Relaxed point defects in KCuZrS3 (P21/m)

Each is one defect in a periodic cell, named by the atoms that it adds and removes. Nearby atoms may have rearranged, and its site needn't be the most stable one. Unless it was free, the lattice is the bulk crystal's, which may come from another functional.

One Cu vacancy (Cu17K18S54Zr18, charge -1), relaxed in r2SCAN:
107
Lattice="8.47 -11.3026 0.0302 -11.6859 0 8.4299 -5.2541 -11.3026 -8.4903" pbc="T T T"
S 1.767 -19.775 -7.313
S -1.779 -16.011 -7.222
Zr 0.033 -17.913 -7.076
K -4.213 -14.122 -6.328
K -4.229 -10.359 -6.27
Cu 1.247 -19.828 -5.064
Cu 1.222 -16.009 -5.098
Cu -7.232 -12.201 -5.086
S -0.072 -17.898 -4.594
S -0.09 -14.127 -4.593
S -8.557 -10.358 -4.642
S -0.08 -10.357 -4.591
S -5.169 -19.788 -3.909
S -5.181 -16.031 -3.908
S 3.293 -15.988 -3.882
S -5.196 -12.279 -3.918
S -5.189 -8.447 -3.921
Cu -6.479 -17.911 -3.401
Cu 2.005 -17.887 -3.378
Cu -6.484 -14.135 -3.402
Cu 1.98 -14.125 -3.37
Cu 1.995 -10.356 -3.383
K -9.502 -16.008 -2.181
K -1.038 -16.016 -2.151
K -9.464 -12.217 -2.184
K -9.462 -8.501 -2.192
K -1.046 -12.248 -2.148
K -1.05 -8.472 -2.149
K -1.04 -4.71 -2.143
Zr -5.312 -12.207 -1.477
Zr -5.311 -8.515 -1.478
Zr -5.275 -19.774 -1.411
Zr -5.272 -16.002 -1.416
Zr 3.197 -16.021 -1.384
Zr -13.745 -12.242 -1.444
Zr 3.198 -12.246 -1.385
Zr 3.204 -8.481 -1.389
S -3.465 -17.904 -1.285
S -11.937 -14.123 -1.318
S -3.479 -14.129 -1.283
S 4.999 -14.124 -1.254
S -11.94 -10.362 -1.316
S -3.471 -10.363 -1.298
S 4.991 -10.359 -1.254
S -3.479 -6.593 -1.283
S -7.013 -21.665 -1.178
S -7.014 -17.902 -1.177
S -7.016 -14.142 -1.175
S -7.001 -10.361 -1.168
S 1.454 -10.354 -1.158
S -7.016 -6.582 -1.185
S 1.457 -6.589 -1.167
S 1.451 -14.123 -1.148
S -9.922 -16.009 1.11
S -1.448 -16.011 1.137
S -9.924 -12.246 1.115
S -1.45 -12.241 1.145
S -9.921 -8.478 1.108
S -1.449 -8.481 1.138
S -1.45 -4.705 1.148
S -4.992 -16.017 1.246
S -13.467 -12.24 1.213
S -4.986 -12.249 1.235
S -13.463 -8.478 1.217
S -4.986 -8.473 1.234
S -4.992 -4.706 1.244
S -1.45 -0.94 1.153
Zr -11.664 -14.133 1.341
S 3.47 -12.25 1.264
Zr -11.66 -10.362 1.342
S 3.468 -8.462 1.261
Zr -11.657 -6.59 1.339
Zr -3.195 -14.116 1.361
Zr -3.211 -10.357 1.365
Zr -3.194 -6.594 1.365
Zr -3.183 -2.809 1.384
Zr 5.28 -10.359 1.457
K -7.431 -17.896 2.129
K -7.424 -14.122 2.1
K 1.042 -14.127 2.128
K -7.419 -10.361 2.073
K 1.055 -10.362 2.142
K -7.426 -6.596 2.098
K 1.034 -6.591 2.132
Cu -10.466 -12.247 3.34
Cu -10.453 -8.474 3.332
Cu -10.456 -4.698 3.326
Cu -1.998 -12.251 3.37
Cu -1.984 -8.482 3.362
Cu -2.003 -4.703 3.371
S -11.755 -6.588 3.837
S -3.301 -14.13 3.869
S -3.294 -10.36 3.869
S -3.293 -6.599 3.869
S -3.301 -2.82 3.869
S -8.393 -12.243 4.545
S -8.382 -8.476 4.54
S -8.381 -4.699 4.545
S 0.079 -12.249 4.58
Cu -9.675 -6.584 5.041
Cu -1.223 -10.368 5.084
Cu -9.701 -2.827 5.059
K -4.254 -12.238 6.322
K -4.254 -8.479 6.323
Zr -8.488 -4.709 7.045
S -6.685 -6.587 7.172
S -10.232 -2.826 7.281
